Relaxed structures from a DFT study of the ligand transfer F* + Sn(acac)2 → acac* + SnF(acac), which hands acac to a top Al atom (originally bonded to 5 F) on α-AlF3(11-20)

They can include metastable forms and reference structures, such as a clean host or a free molecule. Learned potentials proposed many of the starting structures, and made any amorphous part.

A slab (Al32C10F96H14O4Sn), relaxed in r2SCAN+rVV10 with the first 20 atoms held:
157
Lattice="11.8504 0 0 4.3882 11.694 0 0 0 30" pbc="T T F"
F 0.965 1.328 6.005
F 8.915 1.521 6.021
F 5.028 4.251 6.005
F 12.96 4.435 6.013
F 9.062 7.156 6.022
F 5.164 7.356 6.008
F 13.143 10.1 6.006
F 9.213 10.267 6
F 6.961 2.878 6.901
F 11.018 5.801 6.902
F 15.077 8.724 6.902
F 7.287 11.648 6.902
Al 1.901 1.391 7.354
Al 7.961 1.445 7.357
Al 5.964 4.315 7.354
Al 12.016 4.366 7.356
Al 10.017 7.234 7.358
Al 4.225 7.288 7.354
Al 8.283 10.21 7.353
Al 14.081 10.161 7.354
F 12.882 2.876 7.973
F 5.096 5.802 7.973
F 9.157 8.726 7.972
F 13.21 11.647 7.973
F 6.494 0.757 8.128
F 3.376 2.076 8.1
F 7.424 4.987 8.146
F 2.754 6.611 8.12
F 11.48 7.91 8.148
F 6.824 9.532 8.141
F 10.561 3.699 8.16
F 15.535 10.838 8.158
F 5.388 3.42 8.749
F 4.809 8.187 8.748
F 1.322 0.494 8.752
F 8.555 2.333 8.76
F 12.59 5.26 8.757
F 9.433 6.349 8.769
F 13.494 9.276 8.764
F 8.864 11.097 8.759
F 10.871 1.428 9.248
F 3.058 4.343 9.195
F 7.125 7.258 9.239
F 11.176 10.175 9.243
Al 3.956 2.863 9.636
Al 9.976 2.91 9.689
Al 8.008 5.772 9.679
Al 14.016 5.818 9.661
Al 6.225 8.741 9.669
Al 12.079 8.697 9.679
Al 16.145 11.634 9.681
Al 10.284 11.668 9.659
F 4.923 1.416 10.109
F 8.986 4.34 10.139
F 13.051 7.262 10.131
F 5.261 10.187 10.133
F 2.54 2.241 10.518
F 3.579 6.455 10.538
F 7.3 0.588 10.573
F 6.615 5.162 10.614
F 10.689 8.058 10.613
F 7.632 9.349 10.594
F 14.746 11.041 10.63
F 11.348 3.525 10.658
F 0.559 0.784 11.146
F 9.328 2.05 11.146
F 4.556 3.719 11.105
F 13.387 4.968 11.136
F 5.586 7.892 11.13
F 8.64 6.609 11.172
F 12.702 9.55 11.169
F 9.679 10.82 11.152
F 6.93 2.874 11.553
F 15.075 8.768 11.61
F 7.33 11.645 11.551
F 10.996 5.771 11.702
Al 2.009 1.418 12.021
Al 7.897 1.449 12.032
Al 4.154 7.272 12.043
Al 5.945 4.295 12.072
Al 12.027 4.36 12.147
Al 10.042 7.233 12.084
Al 8.259 10.204 12.055
Al 14.106 10.191 12.089
F 1.08 2.861 12.522
F 5.068 5.795 12.495
F 9.145 8.72 12.503
F 13.184 11.667 12.512
F 3.427 2.012 12.895
F 2.701 6.704 12.882
F 6.495 0.868 13.002
F 7.371 4.848 13.05
F 11.442 7.811 13.046
F 6.842 9.642 13.014
F 10.65 3.708 13.127
F 15.476 10.79 13.102
F 1.441 0.519 13.482
F 8.462 2.29 13.513
F 5.384 3.439 13.529
F 4.772 8.134 13.492
F 12.654 5.187 13.616
F 9.424 6.5 13.634
F 13.505 9.42 13.629
F 8.835 10.974 13.591
F 3.109 4.376 13.835
F 7.055 7.215 13.812
F 11.154 10.178 13.843
F 10.839 1.368 13.911
Al 7.999 5.773 14.398
Al 6.188 8.711 14.362
Al 12.077 8.707 14.41
Al 4.454 11.691 14.4
Al 10.261 11.683 14.389
Al 9.847 2.815 14.468
Al 3.899 2.873 14.465
Al 2.337 5.886 14.479
F 4.805 1.346 14.869
F 9.09 4.402 14.866
F 13.114 7.317 14.873
F 5.138 10.114 14.873
F 2.408 2.31 15.187
F 3.723 6.558 15.2
F 6.728 0.041 15.803
F 7.073 8.795 15.756
F 7.25 5.773 15.874
F 11.305 8.702 15.874
F 11.995 0.579 15.974
F 9.582 2.181 15.99
O 4.472 3.683 15.973
O 1.91 4.998 16.107
Sn 12.372 3.163 16.187
C 4.554 4.093 17.155
C 2.448 5.451 17.24
H 13.881 7.5 17.352
H 6.6 4.368 17.501
O 1.669 2.345 17.723
H 6.072 2.701 17.672
C 3.599 4.939 17.782
H 12.506 6.492 17.753
C 5.799 3.734 17.896
O 11.432 4.211 17.868
C 13.584 6.587 17.88
H 3.882 5.324 18.753
H 13.85 6.699 18.93
C 1.587 2.431 19
H 5.711 3.894 18.969
C 11.579 4.059 19.121
H 2.522 0.569 19.397
H 3.599 1.948 19.437
C 2.602 1.607 19.725
C 12.526 3.21 19.709
H 9.633 4.656 19.706
H 10.826 5.935 19.764
C 10.666 4.877 19.981
H 2.493 1.666 20.805
H 12.565 3.165 20.788
H 10.814 4.694 21.043

A slab (Al32C10F96H14O4Sn), relaxed in r2SCAN+rVV10 with the first 20 atoms held:
157
Lattice="11.8504 0 0 4.3882 11.694 0 0 0 30" pbc="T T F"
F 0.965 1.328 6.005
F 8.915 1.521 6.021
F 5.028 4.251 6.005
F 12.96 4.435 6.013
F 9.062 7.156 6.022
F 5.164 7.356 6.008
F 13.143 10.1 6.006
F 9.213 10.267 6
F 6.961 2.878 6.901
F 11.018 5.801 6.902
F 15.077 8.724 6.902
F 7.287 11.648 6.902
Al 1.901 1.391 7.354
Al 7.961 1.445 7.357
Al 5.964 4.315 7.354
Al 12.016 4.366 7.356
Al 10.017 7.234 7.358
Al 4.225 7.288 7.354
Al 8.283 10.21 7.353
Al 14.081 10.161 7.354
F 12.884 2.876 7.972
F 5.097 5.802 7.973
F 9.155 8.725 7.972
F 13.21 11.647 7.974
F 6.492 0.761 8.132
F 10.555 3.697 8.139
F 7.423 4.995 8.145
F 2.756 6.592 8.103
F 11.486 7.919 8.115
F 15.549 10.853 8.119
F 3.362 2.053 8.157
F 6.833 9.545 8.176
F 4.811 8.186 8.748
F 1.328 0.501 8.762
F 8.556 2.334 8.761
F 5.378 3.423 8.76
F 12.593 5.255 8.751
F 9.441 6.351 8.766
F 13.495 9.271 8.754
F 8.863 11.101 8.759
F 10.876 1.436 9.237
F 3.058 4.313 9.225
F 11.169 10.181 9.231
F 7.13 7.275 9.253
Al 14.023 5.812 9.645
Al 12.071 8.693 9.649
Al 3.963 2.848 9.684
Al 9.981 2.918 9.674
Al 8.016 5.784 9.674
Al 6.214 8.745 9.696
Al 16.141 11.637 9.662
Al 10.282 11.663 9.67
F 4.941 1.413 10.135
F 8.99 4.346 10.128
F 13.046 7.257 10.104
F 5.24 10.191 10.134
F 3.591 6.424 10.517
F 14.707 11.021 10.527
F 7.308 0.612 10.555
F 2.596 2.202 10.647
F 11.368 3.53 10.615
F 6.623 5.178 10.61
F 10.666 8.076 10.563
F 7.584 9.362 10.677
F 13.412 4.959 11.112
F 5.558 7.89 11.144
F 12.667 9.549 11.131
F 0.54 0.773 11.162
F 9.352 2.073 11.151
F 4.602 3.689 11.164
F 8.647 6.618 11.161
F 9.629 10.827 11.165
F 15.016 8.705 11.508
F 7.002 2.929 11.626
F 11.027 5.799 11.575
F 7.261 11.612 11.753
Al 7.934 1.445 12.026
Al 10.08 7.232 12.043
Al 4.105 7.253 12.036
Al 14.104 10.163 11.993
Al 1.926 1.402 12.125
Al 5.995 4.353 12.085
Al 12.031 4.399 12.092
Al 8.254 10.174 12.146
F 13.221 11.654 12.45
F 12.89 2.892 12.519
F 5.059 5.807 12.494
F 9.186 8.699 12.516
F 6.495 0.876 12.916
F 2.688 6.637 12.882
F 15.562 10.728 12.87
F 10.603 3.819 13.039
F 11.503 7.801 12.972
F 3.313 1.953 13.128
F 7.356 4.967 13.093
F 6.926 9.554 13.204
F 12.612 5.237 13.546
F 4.68 8.174 13.468
F 13.575 9.423 13.548
F 8.494 2.178 13.585
F 5.435 3.527 13.597
F 9.501 6.442 13.571
F 1.29 0.647 13.656
F 10.83 1.408 13.692
F 11.253 10.204 13.684
F 8.907 10.935 13.659
F 2.996 4.236 13.939
F 7.046 7.228 13.968
Al 12.133 8.732 14.326
Al 16.04 11.605 14.309
Al 10.386 11.664 14.335
Al 9.944 2.852 14.352
Al 4.043 2.88 14.466
Al 2.259 5.835 14.538
Al 8.113 5.832 14.461
Al 6.023 8.658 14.468
F 4.961 1.347 14.824
F 8.912 4.246 14.815
F 5.234 10.249 14.831
F 13.179 7.401 14.85
F 3.821 6.328 15.065
H 11.185 5.54 15.428
F 14.997 11.462 15.583
F 6.976 0.054 15.661
F 11.176 8.747 15.68
F 10.751 2.767 15.788
F 3.809 3.145 16.075
O 13.59 5.18 16.127
F 8.03 6.199 16.063
F 6.144 8.305 16.077
C 11.269 5.689 16.502
H 11.066 6.74 16.718
H 10.513 5.094 17.009
C 12.642 5.331 16.979
H 14.006 9.903 17.22
Sn 4.788 5.956 17.404
O 3.363 7.553 17.389
H 12.848 8.618 17.55
C 13.662 9.2 17.985
C 14.792 8.289 18.346
C 12.824 5.176 18.351
O 3.325 4.847 18.534
H 13.29 9.765 18.836
C 2.166 4.916 19.043
H 11.927 5.246 18.951
O 5.287 6.813 19.353
C 3.466 8.31 19.643
C 4.605 7.617 20.067
H 14.846 8.976 20.352
C 2.098 4.663 20.523
H 2.484 3.661 20.721
H 12.942 4.749 20.924
H 2.761 5.366 21.033
H 6.127 8.238 21.409
C 5.118 7.824 21.462
H 5.201 6.855 21.958
H 4.486 8.486 22.049

A slab (Al32C10F96H14O4Sn), relaxed in r2SCAN+rVV10 with the first 20 atoms held:
157
Lattice="11.8504 0 0 4.3882 11.694 0 0 0 30" pbc="T T F"
F 0.965 1.328 6.005
F 8.915 1.521 6.021
F 5.028 4.251 6.005
F 12.96 4.435 6.013
F 9.062 7.156 6.022
F 5.164 7.356 6.008
F 13.143 10.1 6.006
F 9.213 10.267 6
F 6.961 2.878 6.901
F 11.018 5.801 6.902
F 15.077 8.724 6.902
F 7.287 11.648 6.902
Al 1.901 1.391 7.354
Al 7.961 1.445 7.357
Al 5.964 4.315 7.354
Al 12.016 4.366 7.356
Al 10.017 7.234 7.358
Al 4.225 7.288 7.354
Al 8.283 10.21 7.353
Al 14.081 10.161 7.354
F 12.883 2.876 7.972
F 5.097 5.802 7.973
F 9.156 8.726 7.972
F 13.21 11.647 7.975
F 6.491 0.759 8.12
F 3.363 2.057 8.145
F 10.556 3.698 8.141
F 7.426 4.995 8.137
F 2.76 6.6 8.115
F 11.483 7.911 8.128
F 15.548 10.852 8.12
F 6.827 9.538 8.156
F 1.327 0.502 8.762
F 8.556 2.334 8.761
F 5.376 3.422 8.758
F 12.6 5.257 8.751
F 9.439 6.352 8.768
F 4.809 8.183 8.752
F 13.492 9.27 8.755
F 8.867 11.102 8.755
F 10.874 1.434 9.242
F 3.063 4.323 9.222
F 11.173 10.177 9.227
F 7.128 7.271 9.25
Al 3.954 2.846 9.671
Al 9.981 2.92 9.675
Al 8.012 5.781 9.672
Al 14.029 5.819 9.654
Al 6.217 8.745 9.688
Al 12.069 8.69 9.659
Al 16.14 11.633 9.662
Al 10.292 11.667 9.656
F 4.938 1.412 10.124
F 8.986 4.345 10.129
F 13.048 7.257 10.114
F 5.246 10.19 10.131
F 7.321 0.606 10.542
F 3.588 6.432 10.547
F 14.711 11.01 10.534
F 2.576 2.219 10.628
F 11.367 3.542 10.616
F 6.604 5.163 10.582
F 10.672 8.074 10.592
F 7.613 9.378 10.618
F 13.412 4.966 11.119
F 12.674 9.542 11.14
F 0.534 0.77 11.161
F 9.353 2.076 11.153
F 4.577 3.681 11.159
F 8.639 6.612 11.167
F 5.571 7.897 11.151
F 9.661 10.83 11.15
F 6.974 2.898 11.59
F 11.015 5.805 11.615
F 15.035 8.705 11.554
F 7.296 11.655 11.682
Al 7.934 1.443 12.021
Al 14.105 10.163 12.006
Al 1.923 1.401 12.11
Al 5.979 4.326 12.055
Al 12.035 4.401 12.099
Al 10.054 7.235 12.072
Al 4.134 7.255 12.071
Al 8.266 10.202 12.089
F 12.89 2.888 12.521
F 5.072 5.79 12.497
F 9.158 8.712 12.505
F 13.219 11.654 12.454
F 6.498 0.865 12.907
F 2.724 6.645 12.934
F 15.549 10.738 12.888
F 10.615 3.812 13.04
F 7.378 4.908 13.005
F 11.463 7.794 13.031
F 6.87 9.625 13.049
F 3.303 1.964 13.112
F 4.743 8.138 13.523
F 1.301 0.613 13.637
F 8.494 2.198 13.574
F 5.432 3.515 13.59
F 12.632 5.231 13.553
F 9.443 6.462 13.613
F 13.562 9.429 13.563
F 8.888 10.954 13.622
F 10.837 1.41 13.725
F 11.22 10.185 13.69
F 7.054 7.232 13.822
F 3.032 4.266 13.961
Al 16.051 11.596 14.33
Al 10.371 11.659 14.325
Al 9.943 2.863 14.357
Al 8.002 5.788 14.397
Al 6.165 8.726 14.391
Al 12.132 8.745 14.355
Al 4.032 2.867 14.456
Al 2.254 5.841 14.575
F 4.962 1.35 14.811
F 8.939 4.287 14.798
F 5.199 10.196 14.83
F 13.163 7.395 14.87
F 3.765 6.357 15.201
H 11.158 5.59 15.295
F 6.984 0.075 15.632
F 15.047 11.49 15.636
F 10.738 2.805 15.802
F 6.963 8.738 15.833
F 11.262 8.822 15.764
F 7.373 5.858 15.917
F 3.67 3.03 16.06
O 13.536 5.124 16.143
C 11.215 5.72 16.372
H 11.165 6.791 16.582
H 10.364 5.238 16.848
C 12.502 5.178 16.908
Sn 4.401 5.507 17.629
O 3.056 7.171 17.749
H 12.59 8.336 17.887
H 13.816 9.585 17.851
C 12.509 4.772 18.239
C 13.386 8.796 18.475
O 2.956 4.305 18.668
H 11.545 4.777 18.727
C 14.448 7.785 18.774
C 1.736 4.319 19.012
H 12.969 9.243 19.374
O 4.861 6.136 19.684
C 3.034 7.598 20.089
H 1.749 2.719 20.398
C 1.458 3.771 20.383
C 4.142 6.832 20.47
H 12.264 3.858 20.67
H 14.384 8.167 20.86
H 2.089 4.288 21.108
C 4.577 6.828 21.907
H 5.594 7.222 21.968
H 4.618 5.797 22.264
H 3.922 7.415 22.547

A slab (Al32C5F95H7O2), relaxed in r2SCAN+rVV10 with the first 20 atoms held:
141
Lattice="11.8504 0 0 4.3882 11.694 0 0 0 30" pbc="T T F"
F 0.965 1.328 6.005
F 8.915 1.521 6.021
F 5.028 4.251 6.005
F 12.96 4.435 6.013
F 9.062 7.156 6.022
F 5.164 7.356 6.008
F 13.143 10.1 6.006
F 9.213 10.267 6
F 6.961 2.878 6.901
F 11.018 5.801 6.902
F 15.077 8.724 6.902
F 7.287 11.648 6.902
Al 1.901 1.391 7.354
Al 7.961 1.445 7.357
Al 5.964 4.315 7.354
Al 12.016 4.366 7.356
Al 10.017 7.234 7.358
Al 4.225 7.288 7.354
Al 8.283 10.21 7.353
Al 14.081 10.161 7.354
F 12.883 2.877 7.973
F 5.096 5.802 7.972
F 9.154 8.725 7.973
F 13.211 11.648 7.973
F 6.493 0.764 8.124
F 3.363 2.061 8.144
F 10.554 3.689 8.137
F 7.428 4.997 8.125
F 2.764 6.61 8.129
F 11.486 7.917 8.12
F 6.823 9.537 8.149
F 15.543 10.842 8.138
F 12.605 5.26 8.746
F 1.317 0.503 8.762
F 8.546 2.331 8.764
F 5.379 3.422 8.757
F 9.437 6.349 8.765
F 4.806 8.181 8.757
F 13.494 9.27 8.756
F 8.873 11.104 8.754
F 10.859 1.418 9.247
F 3.074 4.335 9.222
F 7.119 7.268 9.242
F 11.181 10.185 9.225
Al 3.955 2.851 9.67
Al 9.971 2.91 9.671
Al 8.008 5.778 9.662
Al 14.029 5.823 9.659
Al 6.22 8.746 9.684
Al 12.069 8.694 9.657
Al 16.135 11.626 9.676
Al 10.299 11.673 9.658
F 4.939 1.415 10.123
F 8.983 4.341 10.123
F 13.044 7.26 10.117
F 5.253 10.189 10.136
F 7.323 0.601 10.562
F 2.572 2.23 10.62
F 11.367 3.519 10.598
F 6.597 5.153 10.562
F 3.571 6.434 10.592
F 10.656 8.074 10.558
F 7.623 9.385 10.597
F 14.727 10.993 10.579
F 13.403 4.96 11.104
F 12.68 9.543 11.143
F 9.673 10.838 11.149
F 0.536 0.768 11.169
F 9.352 2.073 11.158
F 4.578 3.684 11.161
F 8.618 6.619 11.152
F 5.575 7.904 11.158
F 6.969 2.881 11.58
F 10.979 5.782 11.563
F 15.04 8.698 11.618
F 7.311 11.673 11.665
Al 7.94 1.444 12.043
Al 5.993 4.317 12.046
Al 10.045 7.23 12.042
Al 1.929 1.41 12.104
Al 12.01 4.391 12.063
Al 4.16 7.256 12.099
Al 8.275 10.211 12.069
Al 14.09 10.151 12.055
F 12.89 2.894 12.514
F 5.106 5.79 12.505
F 9.163 8.72 12.485
F 13.221 11.657 12.486
F 6.514 0.873 12.947
F 7.426 4.89 12.95
F 11.48 7.794 12.939
F 10.62 3.796 13.04
F 2.789 6.663 13.045
F 6.863 9.641 13.004
F 15.523 10.727 12.963
F 3.305 1.991 13.104
F 12.613 5.268 13.466
F 1.32 0.613 13.631
F 8.508 2.234 13.586
F 5.457 3.515 13.588
F 9.465 6.464 13.59
F 4.789 8.098 13.575
F 13.51 9.398 13.596
F 8.869 10.966 13.613
F 11.202 10.188 13.69
F 10.854 1.415 13.786
F 7.129 7.264 13.761
F 3.098 4.33 13.923
Al 8.004 5.781 14.349
Al 12.039 8.696 14.342
Al 10.347 11.65 14.343
Al 4.039 2.887 14.449
Al 9.955 2.888 14.393
Al 6.231 8.734 14.37
Al 16.091 11.604 14.368
Al 14.005 5.8 14.554
F 4.959 1.368 14.818
F 9.001 4.362 14.822
F 5.261 10.187 14.833
F 13.055 7.349 14.884
O 3.545 6.4 15.553
F 11.007 8.646 15.633
F 6.908 0 15.689
F 7.081 5.698 15.717
F 15.183 11.51 15.738
F 7.069 8.726 15.791
F 10.643 2.777 15.884
O 13.194 4.883 15.88
F 3.575 3.033 16.026
C 3.588 6.391 16.848
C 13.485 4.927 17.129
H 5.654 6.812 17.058
H 4.602 8.219 17.167
C 4.701 7.168 17.455
C 2.677 5.704 17.642
H 12.849 3.03 17.762
H 11.595 4.24 17.804
C 12.651 4.074 18.015
H 4.707 7.101 18.539
H 2.822 5.721 18.712
H 12.867 4.239 19.068
